Relaxed structures: I4/mmm In(001) on P6422 TaSi2(10-10)

6 cells of In(001) on 2 of TaSi2(10-10), with [100] along [0001]; the film is strained by −0.9% and −3.9% in the plane and +5.3% along its normal. The learned potential PET-MAD placed the film on the substrate, for up to three pairs of terminations. DFT then relaxed up to 6 Å on each side of the interface, with the rest of the substrate held and the rest of the film rigid, and the same atoms of each slab alone.

The interface (In30Si36Ta18), relaxed in r2SCAN+rVV10:
84
Lattice="0 6.5525 0 -9.5344 0 0 0 0 36" pbc="T T F"
Si -8.162 2.404 6.548
Si -3.395 2.404 6.548
Si -6.132 6.343 6.552
Si -1.365 6.343 6.552
Si -4.768 4.369 6.975
Si -0.001 4.369 6.975
Ta -8.403 0.007 7.702
Ta -3.635 0.007 7.702
Ta -5.897 2.18 7.706
Ta -1.13 2.18 7.706
Si -7.15 4.37 8.327
Si -2.383 4.37 8.327
Si -6.037 0.018 9.133
Si -1.27 0.018 9.133
Si -8.261 2.169 9.132
Si -3.494 2.169 9.132
Ta -4.77 4.369 9.751
Ta -0.003 4.369 9.751
Si -6.005 2.205 10.407
Si -1.238 2.205 10.407
Si -8.296 6.534 10.404
Si -3.529 6.534 10.404
Si -7.152 4.369 11.021
Si -2.385 4.369 11.021
Ta -5.959 0 11.785
Ta -1.192 0 11.785
Ta -8.343 2.184 11.785
Ta -3.575 2.184 11.785
Si -4.768 4.368 12.526
Si -0.001 4.369 12.54
Si -8.397 0.007 13.215
Si -3.632 0.002 13.201
Si -5.904 2.183 13.202
Si -1.139 2.178 13.214
Ta -7.156 4.371 13.847
Ta -2.38 4.367 13.847
Si -8.405 2.187 14.519
Si -3.634 2.189 14.51
Si -5.903 6.548 14.51
Si -1.131 6.551 14.519
Si -4.769 4.368 15.099
Si -0.001 4.369 15.145
Ta -5.968 2.21 15.883
Ta -1.182 2.196 15.943
Ta -8.357 6.543 15.946
Ta -3.571 6.527 15.882
Si -2.393 4.354 16.75
Si -7.142 4.385 16.75
Si -5.875 0.001 17.222
Si -8.34 2.243 17.215
Si -3.662 2.184 17.219
Si -1.2 6.5 17.214
Ta -4.768 4.37 17.809
Ta 0.001 4.375 17.914
In -1.28 2.026 19.234
In -8.253 0.17 19.252
In -7.088 3.479 19.528
In -2.452 5.258 19.527
In -4.224 2.514 20.005
In -5.318 6.222 20.009
In -0.009 4.371 21.266
In -0.093 1.083 22.082
In -6.557 1.451 22.093
In -3.16 0.751 22.169
In -3.085 4.129 22.383
In -6.468 4.617 22.389
In -7.952 2.726 24.703
In -4.774 2.726 24.703
In -1.596 2.726 24.703
In -7.952 6.003 24.703
In -4.774 6.003 24.703
In -1.596 6.003 24.703
In -6.364 1.079 27.143
In -3.185 1.079 27.143
In -0.007 1.079 27.143
In -6.364 4.356 27.143
In -3.185 4.356 27.143
In -0.007 4.356 27.143
In -7.953 2.721 29.587
In -4.775 2.721 29.587
In -1.597 2.721 29.587
In -7.953 5.997 29.587
In -4.775 5.997 29.587
In -1.597 5.997 29.587

The strained slab of I4/mmm In(001) alone (In30), relaxed in r2SCAN+rVV10:
30
Lattice="0 6.5525 0 -9.5344 0 0 0 0 23.04" pbc="T T F"
In -7.975 2.737 6.532
In -4.795 2.736 6.529
In -1.617 2.739 6.536
In -7.971 6.013 6.532
In -4.792 6.011 6.534
In -1.615 6.015 6.533
In -6.383 1.098 9.007
In -3.206 1.102 9.009
In -0.026 1.096 9.01
In -6.379 4.372 9.009
In -3.202 4.377 9.009
In -0.023 4.374 9.01
In -7.958 2.746 11.52
In -4.78 2.746 11.52
In -1.602 2.746 11.52
In -7.958 6.022 11.52
In -4.78 6.022 11.52
In -1.602 6.022 11.52
In -6.369 1.099 13.959
In -3.191 1.099 13.959
In -0.013 1.099 13.959
In -6.369 4.375 13.959
In -3.191 4.375 13.959
In -0.013 4.375 13.959
In -7.959 2.741 16.404
In -4.781 2.741 16.404
In -1.602 2.741 16.404
In -7.959 6.017 16.404
In -4.781 6.017 16.404
In -1.602 6.017 16.404

The interface (In30Si36Ta18), relaxed in r2SCAN+rVV10:
84
Lattice="0 6.5525 0 -9.5344 0 0 0 0 38.4" pbc="T T F"
Ta -7.15 4.369 7.564
Ta -2.383 4.369 7.564
Si -6.05 0.061 7.872
Si -1.283 0.061 7.872
Si -8.241 2.124 7.876
Si -3.474 2.124 7.876
Si -9.533 4.371 8.515
Si -4.766 4.371 8.515
Ta -5.968 2.202 9.33
Ta -1.201 2.202 9.33
Ta -8.334 6.541 9.324
Ta -3.567 6.541 9.324
Si -7.15 4.37 10.152
Si -2.383 4.37 10.152
Si -8.304 2.187 10.699
Si -3.537 2.187 10.699
Si -5.997 6.548 10.694
Si -1.23 6.548 10.694
Ta -4.768 4.366 11.406
Ta 0 4.366 11.406
Si -8.283 0.004 12.027
Si -3.516 0.004 12.027
Si -6.018 2.18 12.031
Si -1.251 2.18 12.031
Si -7.151 4.368 12.674
Si -2.384 4.368 12.674
Ta -5.959 0 13.428
Ta -1.192 0 13.428
Ta -8.343 2.184 13.428
Ta -3.575 2.184 13.428
Si -9.533 4.369 14.2
Si -4.766 4.368 14.203
Si -8.395 0.006 14.851
Si -3.626 0.001 14.857
Si -5.903 2.178 14.857
Si -1.139 2.183 14.853
Ta -2.383 4.369 15.449
Ta -7.148 4.37 15.453
Si -8.417 2.21 16.149
Si -3.649 2.196 16.157
Si -5.88 6.531 16.155
Si -1.117 6.54 16.154
Si -4.76 4.359 16.873
Si -0.009 4.385 16.855
Ta -8.295 0.036 17.521
Ta -6.001 2.15 17.544
Ta -3.533 0.014 17.595
Ta -1.227 2.166 17.581
Si -7.165 4.37 18.216
Si -2.364 4.369 18.195
Si -8.459 2.387 18.828
Si -3.711 2.36 18.83
Si -1.028 6.4 18.848
Si -5.839 6.355 18.854
In -0.996 2.558 20.696
In -3.616 6.022 20.701
In -6.995 1.401 20.852
In -6.824 4.739 21.088
In -0.28 5.569 21.277
In -4.209 2.977 21.359
In -2.021 1.007 23.33
In -5.182 0.786 23.414
In -8.406 0.659 23.579
In -8.614 3.802 23.635
In -2.216 4.286 23.561
In -5.449 4.161 23.864
In -7.044 2.41 26.16
In -3.866 2.41 26.16
In -0.688 2.41 26.16
In -7.044 5.686 26.16
In -3.866 5.686 26.16
In -0.688 5.686 26.16
In -8.634 0.763 28.599
In -5.456 0.763 28.599
In -2.277 0.763 28.599
In -8.634 4.04 28.599
In -5.456 4.04 28.599
In -2.277 4.04 28.599
In -7.045 2.405 31.043
In -3.867 2.405 31.043
In -0.689 2.405 31.043
In -7.045 5.681 31.043
In -3.867 5.681 31.043
In -0.689 5.681 31.043
